Relaxed surfaces of SrTiSi2O7 (P21/c)

Miller indices refer to the conventional cell with roughly a = 7.5 Å, b = 7.9 Å, c = 9.7 Å, beta = 112.2°. A slab's termination, or an adsorbate's site, needn't be the most stable one. Unless it was free, the lattice is the bulk crystal's, which may come from another functional.

A (12-2) slab (112 O, 32 Si, 16 Sr and 16 Ti atoms), relaxed in r2SCAN+rVV10:
176
Lattice="12.4697 0 0 3.3208 14.4063 0 0 0 28.404" pbc="T T F"
O 4.26 1.045 7.949
O 10.112 1.246 7.927
O 11.661 10.734 8.116
O 5.261 13.904 8.137
O 3.236 7.484 8.37
O 6.147 7.798 8.414
Si 2.895 0.674 8.628
O 9.536 8.721 8.569
Sr 12.243 0.43 8.772
O 1.811 1.957 8.912
O 8.585 3.44 8.933
Si 10.962 9.56 8.888
Ti 7.945 7.809 9.014
O 12.232 8.396 9.047
Si 9.486 2.054 9.113
Si 4.702 7.453 9.132
Ti 14.047 8.077 9.145
Sr 6.064 0.391 9.235
O 8.342 6.078 9.225
O 4.385 11.125 9.163
O 8.921 12.381 9.524
O 14.634 9.719 9.577
Sr 6.426 12.168 9.645
O 3.315 3.962 9.758
O 8.487 1.068 9.995
O 10.799 2.616 9.987
Si 8.269 4.621 10.011
O 4.845 6.115 10.046
Si 2.037 3.025 10.119
Si 3.72 10.091 10.105
O 3.286 0.173 10.212
Sr 13.01 11.536 10.163
O 13.19 3.963 10.333
O 4.49 8.637 10.282
O 10.63 10.311 10.383
Ti 4.878 4.285 10.639
O 7.733 8.362 10.71
Si 9.887 11.8 10.651
O 5.174 2.388 10.848
O 6.848 4.432 10.759
O 1.678 7.221 10.764
Ti 11.41 4.073 10.893
O 11.126 12.886 10.923
O 9.455 4.71 11.148
O 13.757 13.883 11.153
O 3.916 14.363 11.198
O 11.774 5.962 11.27
O 2.221 2.249 11.541
Ti 8.551 0.181 11.646
O 3.459 10.571 11.623
Si 12.92 6.952 11.824
Ti 2.49 0.322 11.898
O 6.81 0.743 12.036
O 6.321 10.25 11.968
O 9.017 11.57 12.004
O 12.061 8.333 12.09
Si 15.096 13.998 12.09
Si 5.446 1.58 12.229
Sr 9.765 7.12 12.201
Si 7.162 8.871 12.181
O 5.939 12.793 12.182
O 4.108 4.605 12.34
Sr 3.937 7.231 12.299
O 9.326 1.859 12.429
O 11.633 3.334 12.531
O 13.469 10.527 12.613
O 4.278 0.592 12.702
O 6.326 7.669 12.827
O 8.523 9.141 13.02
Si 6.003 11.451 13.069
O 15.16 12.72 13.073
O 11.554 0.779 13.237
Si 10.701 2.157 13.219
O 13.64 6.449 13.176
Si 12.348 9.526 13.194
Sr 1.565 3.969 13.254
Ti 2.826 10.842 13.304
O 5.669 2.73 13.396
Sr 8.019 3.809 13.429
O 11.006 10.365 13.522
O 12.023 13.833 13.585
O 1.921 0.603 13.725
Ti 9.173 10.848 13.666
Si 4.81 4.088 13.772
O 2.931 8.947 13.819
O 5.983 5.139 14.023
O 4.701 11.087 13.98
O 8.414 6.229 14.235
O 7.228 11.485 14.169
O 10.941 6.628 14.423
O 9.659 12.575 14.381
O 12.711 8.768 14.585
Si 10.832 13.627 14.632
O 10.401 2.705 14.679
Ti 6.469 6.867 14.738
O 3.619 3.882 14.819
O 4.637 7.35 14.882
O 6.653 0.579 15.008
Sr 7.623 13.906 14.975
Ti 12.816 6.873 15.1
Si 1.62 1.152 15.185
O 0.768 2.53 15.167
Si 3.294 8.189 15.21
O 14.472 11.266 15.228
Sr 14.077 13.746 15.15
O 12.952 4.995 15.331
Si 9.639 6.264 15.335
O 7.12 8.574 15.384
O 9.316 10.046 15.577
O 8.043 2.717 15.702
O 2.174 7.188 15.791
O 4.009 14.381 15.873
O 2.995 1.449 15.975
Sr 11.705 10.484 16.105
O 11.535 13.11 16.064
Si 6.876 1.729 16.175
O 9.703 4.922 16.222
Si 8.48 8.844 16.223
Sr 5.877 10.595 16.203
Si 13.016 3.717 16.314
O 3.581 9.382 16.314
O 5.512 2.565 16.368
O 6.625 6.145 16.4
O 9.321 7.465 16.436
Ti 9.832 2.986 16.506
Si 2.723 10.763 16.58
Ti 3.77 3.127 16.758
O 12.184 7.143 16.781
O 10.101 1.06 16.863
O 3.868 11.752 17.134
O 11.726 3.352 17.206
O 1.885 3.832 17.251
O 6.187 13.005 17.256
O 4.516 4.829 17.481
Ti 4.232 13.642 17.511
O 7.148 0.92 17.556
O 13.964 10.494 17.64
O 8.795 13.282 17.645
O 7.909 9.353 17.694
Si 5.756 5.915 17.753
Ti 10.764 13.43 17.765
O 5.012 7.404 18.021
O 11.152 9.078 18.122
O 14.922 13.751 18.071
O 9.036 3.136 18.192
Sr 2.633 6.178 18.241
Si 10.285 0.284 18.285
Si 11.922 7.624 18.299
O 1.523 0.693 18.417
O 3.835 2.24 18.409
O 10.798 11.6 18.358
Si 7.373 13.094 18.393
O 12.327 13.753 18.646
Sr 9.217 5.547 18.759
O 13.478 7.995 18.827
O 6.721 5.333 18.88
Sr 6.257 2.917 19.169
O 11.257 6.589 19.241
O 7.3 11.636 19.179
Si 2.835 1.254 19.291
Ti 14.065 9.637 19.259
Si 10.941 10.262 19.272
O 3.41 9.319 19.357
Ti 7.697 9.906 19.39
O 10.51 1.351 19.492
Si 4.68 8.155 19.516
O 7.057 14.275 19.471
Sr 12.548 2.878 19.632
Si 9.426 2.634 19.776
O 6.107 8.993 19.834
O 9.496 9.916 19.99
O 12.407 10.23 20.034
O 10.381 3.811 20.267
O 3.981 6.981 20.288
O 2.209 2.063 20.477
O 8.062 2.264 20.455

A (100) slab (56 O, 16 Si, 8 Sr and 8 Ti atoms), relaxed in r2SCAN+rVV10:
88
Lattice="7.7586 0 0 0 9.762 0 0 0 29.3484" pbc="T T F"
O 7.201 3.184 7.726
O 4.437 8.065 7.726
O 4.667 3.466 8.723
O 6.971 8.347 8.723
Si 6.279 3.904 8.763
Si 5.359 8.785 8.763
O 5.32 0.67 8.916
Sr 0.204 1.303 8.899
O 6.318 5.551 8.916
Sr 3.675 6.184 8.899
Ti 3.934 1.898 9.526
Ti 7.704 6.779 9.526
O 2.753 0.375 9.724
O 2.229 2.859 9.736
O 1.127 5.256 9.724
O 1.65 7.74 9.736
O 6.754 3.229 10.25
O 4.884 8.11 10.25
Si 1.921 4.175 10.628
Si 1.959 9.056 10.628
O 0.585 0.015 11.162
O 4.55 2.157 11.215
O 3.294 4.896 11.162
O 7.088 7.038 11.215
Si 5.949 2.95 11.626
Si 5.689 7.831 11.626
O 1.087 3.785 12.005
O 2.792 8.666 12.005
O 5.631 4.268 12.477
O 6.007 9.149 12.477
O 6.714 1.898 12.566
O 4.924 6.779 12.566
Ti 7.661 0.342 12.946
Ti 3.977 5.223 12.946
Sr 4.079 0.799 13.274
O 1.535 1.411 13.312
Sr 7.559 5.68 13.274
O 2.344 6.292 13.312
Si 1.593 3.027 13.394
Si 2.286 7.908 13.394
O 3.168 3.422 13.612
O 0.711 8.303 13.612
O 0.692 3.729 14.536
O 3.188 8.61 14.536
O 7.067 0.513 14.812
O 4.571 5.394 14.812
O 4.591 0.82 15.736
O 7.047 5.701 15.736
Si 6.166 1.215 15.955
O 6.224 2.831 16.037
Si 5.472 6.096 15.955
O 5.414 7.712 16.037
Sr 3.68 3.443 16.075
Sr 0.2 8.324 16.075
Ti 0.097 3.9 16.402
Ti 3.782 8.781 16.402
O 1.045 2.344 16.782
O 2.834 7.225 16.782
O 1.752 4.855 16.872
O 2.127 9.736 16.872
O 6.672 0.457 17.344
O 4.966 5.338 17.344
Si 1.81 1.292 17.723
Si 2.069 6.173 17.723
O 3.208 2.084 18.133
O 0.671 6.965 18.133
O 7.173 4.227 18.187
O 4.465 9.108 18.187
Si 5.838 0.067 18.721
Si 5.8 4.948 18.721
O 1.004 1.013 19.098
O 2.875 5.894 19.098
O 5.53 1.383 19.613
O 5.006 3.867 19.625
O 6.108 6.264 19.613
O 6.632 8.748 19.625
Ti 3.825 2.344 19.822
Ti 0.054 7.225 19.822
Sr 7.554 2.939 20.449
O 2.439 3.572 20.433
Sr 4.084 7.82 20.449
O 1.441 8.453 20.433
Si 1.479 0.338 20.585
O 3.092 0.776 20.626
Si 2.4 5.219 20.585
O 0.787 5.657 20.626
O 0.558 1.058 21.622
O 3.321 5.939 21.622

A (011) slab (56 O, 16 Si, 8 Sr and 8 Ti atoms), relaxed in r2SCAN+rVV10 with the first 38 atoms held:
88
Lattice="7.6001 0 0 3.5452 11.9551 0 0 0 27.9875" pbc="T T F"
O 3.076 0.547 12.054
Sr 6.712 2.598 12.059
O 6.194 9.912 12.103
Si 2.65 5.679 12.266
O 3.354 9.493 12.31
Ti 4.886 8.291 12.398
Sr 8.485 8.83 12.359
Si 7.286 5.829 12.544
O 3.836 6.76 12.455
O 6.495 7.238 12.543
Ti 3.114 2.473 12.586
O 8.846 6.315 12.826
Si 10.777 11.029 12.802
Si 6.141 11.28 12.994
O 3.07 4.362 13.086
O 4.582 11.481 13.518
O 4.723 2.164 13.603
O 6.806 4.709 13.604
O 9.592 11.045 13.899
O 2.063 2.176 14.088
O 4.849 8.512 14.384
O 6.932 11.057 14.385
O 7.073 1.74 14.469
O 8.585 8.859 14.902
Si 5.514 1.941 14.993
Si 0.878 2.192 15.186
O 2.809 6.905 15.162
O 5.16 5.983 15.444
Si 4.369 7.391 15.443
Ti 8.541 10.747 15.402
O 7.819 6.461 15.533
Sr 3.171 4.39 15.629
Ti 6.769 4.93 15.589
O 8.302 3.727 15.677
Si 9.005 7.542 15.721
O 5.034 0.718 15.933
O 5.461 3.308 15.884
Sr 4.943 10.623 15.928
O 8.212 6.474 8.198
O 2.544 8.301 8.499
O 7.482 9.151 8.491
O 4.936 3.553 8.731
Si 8.514 8.016 8.813
O 8.68 3.835 9.029
O 4.072 10.637 9.077
O 2.854 1.788 9.175
O 5.176 0.81 9.388
O 7.885 1.369 9.527
Si 4.407 2.301 9.525
Sr 4.846 5.725 9.635
Si 3.332 9.246 9.586
Sr 6.564 11.017 9.57
Ti 8.521 5.529 9.727
Si 1.474 2.444 9.757
Ti 10.307 11.876 9.81
O 9.63 10.1 10.234
O 8.497 7.45 10.369
O 4.446 8.315 10.361
O 2.583 5.405 10.653
O 7.123 5.143 11.04
O 4.4 2.735 11.112
O 1.584 2.715 11.363
O 6.935 0.17 11.651
O 1.175 1.096 16.337
O 10.071 10.505 16.624
O 4.532 8.077 16.948
O 7.255 10.486 16.876
O 9.072 7.815 17.335
O 7.209 4.906 17.627
O 3.158 5.77 17.618
O 2.025 3.12 17.753
Ti 1.348 1.345 18.178
Si 10.181 10.776 18.23
Ti 3.134 7.692 18.261
Sr 5.091 2.204 18.417
Si 8.323 3.975 18.402
Sr 6.81 7.496 18.352
Si 7.249 10.92 18.463
O 3.77 11.852 18.461
O 2.934 0.456 18.6
O 8.801 11.433 18.812
O 7.583 2.584 18.911
O 2.975 9.386 18.959
Si 3.141 5.204 19.175
O 6.719 9.668 19.256
O 4.174 4.069 19.496
O 1.511 4.919 19.489
O 3.443 6.747 19.789

A (110) slab (56 O, 16 Si, 8 Sr and 8 Ti atoms), relaxed in r2SCAN+rVV10 with the first 32 atoms held:
88
Lattice="9.762 0 0 -2.7601 10.5043 0 0 0 26.3047" pbc="T T F"
O 6.245 2.132 11.127
Si 7.855 2.266 11.156
O 0.528 7.337 11.743
Sr -1.406 5.624 11.761
O 3.385 1.743 11.926
Ti 3.935 5.84 11.889
Ti 5.187 0.66 11.967
Si 5.011 8.899 12.149
Sr 0.767 0.767 12.194
Si 0.13 8.868 12.177
O 3.928 10.096 12.207
O 8.566 2.351 12.604
O 4.284 7.568 12.723
O 1.407 9.678 12.721
O 2.434 5.504 12.93
O 6.288 9.367 13.005
O 4.956 4.954 13.3
O -0.953 8.817 13.374
O 0.075 4.643 13.583
O 6.96 6.753 13.581
O 5.437 1.466 13.701
Sr 3.475 3.049 14.111
O 7.315 4.225 14.098
Si 1.352 5.453 14.128
Si 6.233 5.422 14.156
Ti 8.816 3.157 14.338
O 0.857 2.073 14.378
Ti 7.308 8.481 14.416
Sr 2.888 8.697 14.544
O 0.954 6.984 14.561
Si 6.149 1.551 15.148
O 7.759 1.685 15.178
O 7.933 0.265 7.975
O 5.277 1.627 8.024
O 0.42 10.238 8.239
O 0.016 2.356 8.338
O 5.318 7.179 8.445
Si 9.163 0.812 8.738
Sr 3.724 9.043 8.654
Si 4.149 0.89 8.835
O -2.129 10.281 8.89
Sr 5.538 3.771 9.151
O 0.793 7.887 9.181
Ti -0.765 9.094 9.195
O 3.189 2.181 9.325
Ti 0.185 3.574 9.647
O 7.759 7.552 9.722
Si 6.12 7.305 9.801
O 0.582 5.365 9.913
O 4.813 0.169 10.192
O 8.19 3.665 10.297
Si 1.264 6.841 10.291
O 8.781 1.171 10.368
O 2.849 6.758 10.513
O 5.442 8.647 10.592
Si 2.942 2.779 10.79
O 5.804 6.01 10.807
O 1.299 2.927 10.93
O 3.73 4.172 10.88
O -0.558 9.657 10.942
O 2.943 0.89 15.374
O 2.04 4.664 15.362
O -2.249 10.149 15.425
Si 1.3 1.038 15.514
O 5.44 8.311 15.497
O 5.802 5.674 15.713
O -1.367 7.563 15.791
O 5.223 2.646 15.937
O 5.814 0.152 16.007
Si 0.217 7.48 16.013
O -0.571 3.648 16.113
O 0.9 8.956 16.392
Si 5.124 7.016 16.503
O 3.485 6.769 16.583
Ti 4.057 0.242 16.657
O 1.053 1.636 16.98
Ti 2.247 5.227 17.11
O 0.689 6.434 17.124
Sr 8.465 0.046 17.154
O 3.611 4.04 17.415
Si 0.093 2.926 17.47
Si 4.841 3.005 17.566
Sr 7.52 5.278 17.651
O 5.926 7.142 17.86
O 4.226 1.461 17.966
O 1.062 4.083 18.065
O 8.727 2.189 18.281
O 6.071 3.551 18.33

A (10-1) slab (56 O, 16 Si, 8 Sr and 8 Ti atoms), relaxed in r2SCAN+rVV10 with the first 34 atoms held:
88
Lattice="7.7586 0 0 0 9.9585 0 0 0 29.0399" pbc="T T F"
Si 1.919 8.197 12.048
O 2.15 6.625 12.289
O 6.679 7.268 12.288
O 2.348 1.606 12.376
Sr 7.562 1.093 12.709
Ti 3.756 5.592 12.702
Ti 4.002 0.598 12.867
Sr 0.197 5.097 12.86
O 5.41 4.583 13.193
O 1.08 8.879 13.281
O 5.609 9.523 13.28
Si 5.84 7.951 13.522
O 4.47 7.103 13.706
O 4.576 2.071 13.972
O 2.806 4.922 14.151
Si 5.489 3.372 14.258
O 7.054 2.929 14.398
O 3.175 9.787 14.642
Si 1.61 9.344 14.782
O 6.685 7.794 14.889
O 0.696 0.687 15.068
O 0.59 5.613 15.334
Si 1.961 4.765 15.518
O 1.729 3.193 15.76
O 4.959 3.836 15.759
O 1.531 8.133 15.847
Ti 0.123 2.16 16.173
Sr 4.076 7.619 16.179
Sr 3.683 1.665 16.331
Ti 7.636 7.124 16.338
O 6.228 1.151 16.663
O 2.799 5.448 16.752
O 6.029 6.091 16.751
Si 5.798 4.519 16.992
O 5.969 5.043 7.952
O 0.339 7.671 8.078
O 0.145 2.747 8.203
Si 1.506 6.626 8.317
O 1.235 5.095 8.449
O 2.99 7.069 8.443
O 1.228 0.204 8.457
O 5.263 0.805 8.694
Ti 7.114 4.356 8.957
Si 0.865 1.662 9.079
Sr 3.841 4.642 9.151
Ti 7.714 8.987 9.327
Sr 3.66 9.24 9.357
O 2.235 2.213 9.819
Si 5.764 1.618 9.946
O 5.801 3.224 9.879
O 6.087 8.221 9.907
O 7.405 1.011 10.132
O 7.164 5.729 10.361
O 1.031 8.461 10.669
Si 6.091 6.837 10.806
O 4.598 6.263 10.992
O 5.02 1.184 11.345
Si 2.09 2.847 11.379
O 0.541 3.213 11.516
O 3.081 4.12 11.508
O 3.268 9.051 11.829
O 7.147 3.665 17.211
O 6.96 8.596 17.532
O 4.421 9.503 17.524
O 1.14 1.573 17.694
Si 5.969 9.869 17.661
O 0.718 6.453 18.048
Si 2.212 5.879 18.234
O 4.91 4.255 18.371
O 3.285 6.987 18.678
O 3.526 1.746 18.908
Si 1.885 1.139 19.093
O 2.208 4.495 19.133
O 6.115 0.544 19.221
O 1.921 9.492 19.161
Sr 7.54 3.475 19.683
Ti 3.835 3.729 19.713
Sr 7.72 8.074 19.889
Si 4.744 1.095 19.961
Ti 3.235 8.36 20.083
O 1.384 1.952 20.346
O 5.107 2.553 20.583
O 6.869 5.647 20.596
O 5.115 7.621 20.591
Si 5.385 6.09 20.723
O 4.024 0.011 20.837
O 4.218 5.045 20.962
O 2.09 7.673 21.088

A (11-1) slab (56 O, 16 Si, 8 Sr and 8 Ti atoms), relaxed in r2SCAN+rVV10 with the first 38 atoms held:
88
Lattice="9.9585 0 0 3.0947 10.4106 0 0 0 28.27" pbc="T T F"
O 3.671 7.997 11.842
O 4.922 3.448 11.851
O 8.597 8.254 11.969
Si 4.765 4.99 12.307
O 3.193 5.323 12.332
O 8.133 5.53 12.265
O 9.787 3.501 12.463
O 7.103 1.912 12.629
O 4.583 0.869 12.873
O 2.071 2.01 12.898
O 10.363 9.731 13.045
O 9.523 0.779 13.071
O 11.449 7.053 13.282
Si 7.951 0.767 13.405
O 6.355 7.656 13.402
Si 3.372 1.52 13.72
O 5.448 5.188 13.785
Sr 4.187 9.353 13.947
Sr 1.665 4.249 14.06
Sr 7.619 3.854 14.21
Sr 8.191 9.161 14.323
O 3.836 2.916 14.485
Si 5.912 6.583 14.55
O 2.929 0.447 14.868
Si 11.292 7.336 14.865
O 7.794 1.05 14.988
O 9.72 7.324 15.199
O 11.974 8.783 15.225
O 7.213 6.093 15.372
O 4.701 7.235 15.397
O 2.181 6.191 15.641
O 9.455 4.603 15.807
O 6.091 2.78 15.938
O 1.151 2.573 16.005
Si 4.519 3.113 15.963
O 3.781 10.26 16.301
O 5.613 0.106 16.428
O 4.362 4.655 16.419
O 12.111 7.997 7.647
O 4.6 6.598 7.844
O 8.317 2.039 8.125
Si 3.371 7.409 8.447
Sr 11.593 10.002 8.678
Sr 5.042 4.832 9.127
O 3.918 8.82 9.284
Si 8.212 2.653 9.554
O 2.917 6.427 9.767
O 6.598 2.663 10.021
O 8.713 4.149 10.037
O 9.185 1.658 10.51
O 6.288 0.082 10.733
O 6.122 8.397 10.782
O 11.068 8.425 10.782
Si 4.538 8.867 10.77
O 10.604 5.635 11.154
O 1.398 0.023 11.301
O 5.673 5.869 11.27
Ti 5.772 1.793 11.441
Ti 2.124 6.761 11.404
Si 9.319 4.729 11.455
Si 9.877 9.163 11.547
Ti 7.06 7.16 11.743
Ti 0.516 1.604 11.792
Ti 2.224 0.943 16.527
Ti 8.768 6.5 16.478
Si 12.46 9.351 16.723
Si 9.924 3.374 16.815
Ti 3.512 6.31 16.829
Ti 7.16 1.342 16.866
O 3.611 2.234 17
O 7.886 8.08 16.969
O 8.638 2.468 17.116
O 2.996 8.021 17.537
Si 7.841 9.647 17.5
O 6.256 10.117 17.488
O 11.269 10.089 17.488
O 10.058 6.445 17.76
O 10.53 3.954 18.233
O 2.686 5.44 18.249
O 6.367 1.677 18.503
Si 11.031 5.45 18.716
O 8.46 9.694 18.986
Sr 4.242 3.272 19.143
Sr 10.744 8.512 19.592
Si 5.913 0.695 19.823
O 10.926 6.065 20.145
O 4.684 1.505 20.426
O 7.132 0.106 20.623

A (120) slab (112 O, 32 Si, 16 Sr and 16 Ti atoms), relaxed in r2SCAN+rVV10 with the first 68 atoms held:
176
Lattice="9.762 0 0 4.2419 16.1485 0 0 0 28.838" pbc="T T F"
O 7.956 15.816 11.995
Si 8.354 14.227 12.081
Si 13.235 14.206 12.118
O 5.738 3.713 12.177
O 3.928 8.059 12.162
O 8.266 1.253 12.435
Si 5.011 6.908 12.494
Si 9.892 6.887 12.531
O 4.555 13.055 12.45
O 10.29 5.298 12.617
O 11.169 7.83 12.784
Sr 10.477 11.947 12.843
O 3.685 2.054 12.865
O 1.364 0.567 13.002
O 12.439 10.316 12.968
Ti 6.056 12.122 13.023
Si 2.974 0.628 13.125
Sr 8.356 3.683 13.188
Ti 3.935 3.93 13.239
O 6.288 7.628 13.153
O 7.859 11.11 13.412
O 4.284 5.834 13.469
O 9.081 13.983 13.51
O 12.837 14.99 13.503
O 6.245 0.174 13.719
Si 7.855 0.31 13.704
O 8.81 7.227 13.681
O 2.434 3.949 14.334
Si 3.389 10.865 14.31
O 4.998 11.002 14.295
O 6.96 5.341 14.545
O 12.411 12.335 14.511
O 6.405 13.341 14.504
O 3.385 0.066 14.602
Ti 7.308 7.246 14.775
Sr 2.888 7.492 14.826
O 4.956 3.548 14.862
Si 8.27 10.548 14.889
O 8.566 0.86 15.046
O 9.879 10.609 15.012
Ti 9.429 15.202 14.991
O 7.558 9.122 15.149
O 9.837 3.346 15.23
Sr 5.009 15.378 15.171
O 10.716 5.878 15.397
Si 1.352 4.289 15.483
Si 6.233 4.268 15.52
O 2.978 9.923 15.579
O 10.93 14.269 15.564
O 5.506 7.463 15.838
O 7.315 3.117 15.852
Si 7.132 13.098 15.934
Si 12.013 13.118 15.897
O 7.53 11.509 16.019
Sr 3.475 2.009 16.245
O 8.409 14.04 16.186
O 10.687 8.265 16.268
O 5.437 0.378 16.37
Ti 8.816 2.184 16.425
O 8.366 6.778 16.404
Si 9.976 6.838 16.527
Sr 5.596 9.894 16.59
Ti 10.937 10.14 16.641
O 13.29 13.838 16.555
O 0.857 1.172 16.815
O 2.079 4.045 16.912
O 5.835 5.052 16.905
O 11.286 12.045 16.871
O 3.83 3.668 7.577
O 2.211 0.869 7.698
O 8.92 0.461 7.756
O 6.979 9.462 7.767
O 8.531 4.353 8.019
Sr 10.316 2.642 8.12
O 4.88 7.629 8.08
O 6.646 1.851 8.293
Sr 12.668 11.115 8.264
O 9.878 14.117 8.303
Ti 5.023 2.816 8.448
O 7.655 12.701 8.435
O 10.105 6.663 8.469
Si 6.303 8.091 8.577
O 12.699 13.463 8.636
Sr 4.841 14.981 8.661
Si 7.843 0.899 8.846
Ti 7.083 10.972 8.757
O 7.41 6.983 8.916
O 10.14 9.239 8.949
Si 2.881 0.648 9.105
Sr 3.547 5.848 9.073
Si 8.513 13.939 9.098
Ti 8.713 5.513 9.197
O 5.318 11.32 9.218
O 7.451 15.161 9.207
O 4.188 1.512 9.526
O 10.731 11.801 9.46
O 5.467 4.167 9.601
Si 10.379 7.731 9.597
Ti 11.298 13.937 9.577
O 11.385 15.818 9.724
Si 9.935 10.517 9.946
O 8.783 1.7 9.966
O 10.536 4.622 9.968
O 6.033 8.986 10.029
O 8.313 10.717 10.09
O 1.673 0.94 10.178
O 2.12 7.737 10.17
O 3.441 10.048 10.348
Si 5.026 10.226 10.45
O 9.184 13.86 10.681
O 7.762 4.847 10.878
Si 6.167 4.708 10.955
O 9.409 7.336 10.973
O 5.416 6.171 11.102
O 4.115 15.309 11.1
Ti 9.99 1.103 11.366
O 10.392 9.978 11.397
Sr 5.766 1.252 11.461
Si 1.272 4.281 11.462
O 11.876 13.58 11.453
O 2.878 4.412 11.611
Ti 2.432 8.959 11.672
O 5.736 10.686 11.794
O 10.379 2.872 11.92
Sr 7.71 9.128 11.931
O 7.107 13.229 11.921
O 3.437 6.382 16.982
Si 5.028 6.464 17.032
O 6.216 13.345 17.288
Si 6.128 0.975 17.716
O 7.719 1.21 17.723
O 5.274 2.374 17.88
O 9.293 3.375 17.879
O 9.523 10.18 17.884
O 10.465 6.325 17.998
O 4.171 11.532 18.036
O 11.966 9.703 18.221
Sr 9.95 13.869 18.2
Si 1.142 0.671 18.337
Ti 2.448 5.209 18.385
O 7.075 9.435 18.439
Ti 4.29 13.568 18.35
O 2.727 0.791 18.492
O 5.525 7.015 18.508
O 4.729 15.326 18.455
Sr 7.789 5.184 18.666
O 7.887 11.995 18.818
O 3.993 4.409 18.857
Si 3.46 10.412 18.921
Si 8.293 10.441 18.882
Si 6.926 13.305 18.879
O 5.847 0.055 19.046
O 7.878 14.524 19.11
Si 4.963 3.205 19.316
O 4.457 9.208 19.266
Si 9.967 3.21 19.383
O 12.47 13.568 19.416
O 0.432 1.575 19.502
O 1.509 4.153 19.522
Sr 10.605 8.131 19.637
O 3.063 6.933 19.728
Si 4.512 7.606 19.704
O 5.552 13.115 19.67
O 6.351 3.75 19.835
Ti 3.948 0.26 19.937
O 8.33 7.165 19.921
Ti 7.168 8.392 20.05
Si 11.75 12.371 20.174
O 4.441 2.082 20.335
O 8.497 9.783 20.37
O 12.638 11.057 20.352
O 10.239 12.471 20.359
Sr 7.467 1.79 20.518
O 8.898 3.619 20.466
O 5.613 7.719 20.9
O 7.783 15.913 21.433

A (010) slab (56 O, 16 Si, 8 Sr and 8 Ti atoms), relaxed in r2SCAN+rVV10 with the first 40 atoms held:
88
Lattice="7.6001 0 0 3.5452 9.0955 0 0 0 30.671" pbc="T T F"
O 6.899 7.834 12.046
O 8.705 3.129 12.153
O 9.739 8.287 12.161
O 3.765 3.435 12.53
O 6.354 4.014 12.536
O 8.394 5.741 12.987
Si 7.914 4.201 13.066
O 2.758 1.121 13.186
Si 4.95 4.135 13.375
Si 6.722 8.683 13.417
O 4.53 5.669 13.606
Si 9.686 8.749 13.726
O 6.621 1.194 13.805
O 5.537 7.983 14.262
O 8.127 8.562 14.256
O 7.966 3.739 14.631
O 10.477 7.677 14.639
O 5.126 3.286 14.745
Sr 2.657 2.75 15.139
Ti 4.486 6.781 15.212
Ti 6.659 2.314 15.459
Sr 8.488 6.345 15.532
O 6.019 5.81 15.926
O 0.668 1.419 16.032
O 3.179 5.356 16.04
O 3.018 0.534 16.415
O 5.608 1.113 16.409
Si 1.459 0.346 16.945
O 4.524 7.902 16.866
O 6.615 3.426 17.065
Si 4.423 0.413 17.254
Si 6.196 4.96 17.296
O 8.388 7.974 17.485
Si 3.231 4.894 17.605
O 2.752 3.354 17.684
O 4.791 5.081 18.135
O 7.381 5.661 18.141
O 1.406 0.809 18.51
O 2.44 5.967 18.518
O 4.247 1.262 18.625
O 6.546 4.519 7.862
Sr 8.322 6.556 7.933
O 2.496 5.201 8.069
Ti 6.728 2.579 8.209
O 5.416 1.341 8.324
O 8.222 1.625 8.275
O 2.99 0.404 8.557
Si 1.44 0.413 9.137
O 4.275 8.11 9.105
Si 4.385 0.559 9.388
Si 6.171 4.815 9.465
Si 2.987 4.87 9.533
O 8.522 8.17 9.706
O 4.632 5.17 9.795
O 6.519 3.259 9.885
O 2.709 3.355 9.981
O 7.158 5.902 10.103
O 9.904 5.954 10.609
O 1.493 0.914 10.698
O 4.32 1.37 10.766
Ti 8.466 6.944 11.321
Sr 4.483 7.212 11.387
Sr 6.814 1.593 11.485
Ti 2.72 2.291 11.514
Ti 8.425 6.805 19.157
Sr 4.332 7.502 19.186
Sr 6.662 1.883 19.284
Ti 2.68 2.152 19.35
O 6.825 7.726 19.905
O 9.653 8.182 19.973
O 1.242 3.141 20.062
O 3.988 3.194 20.568
O 8.436 5.74 20.69
O 4.627 5.837 20.786
O 6.513 3.926 20.876
O 2.623 0.926 20.965
Si 8.158 4.225 21.138
Si 4.975 4.281 21.206
Si 6.761 8.537 21.283
Si 9.705 8.682 21.534
O 6.871 0.985 21.566
O 8.155 8.692 22.114
O 5.73 7.755 22.347
O 2.923 7.471 22.396
Ti 4.417 6.516 22.462
O 8.65 3.895 22.602
Sr 2.823 2.54 22.738
O 4.599 4.576 22.809
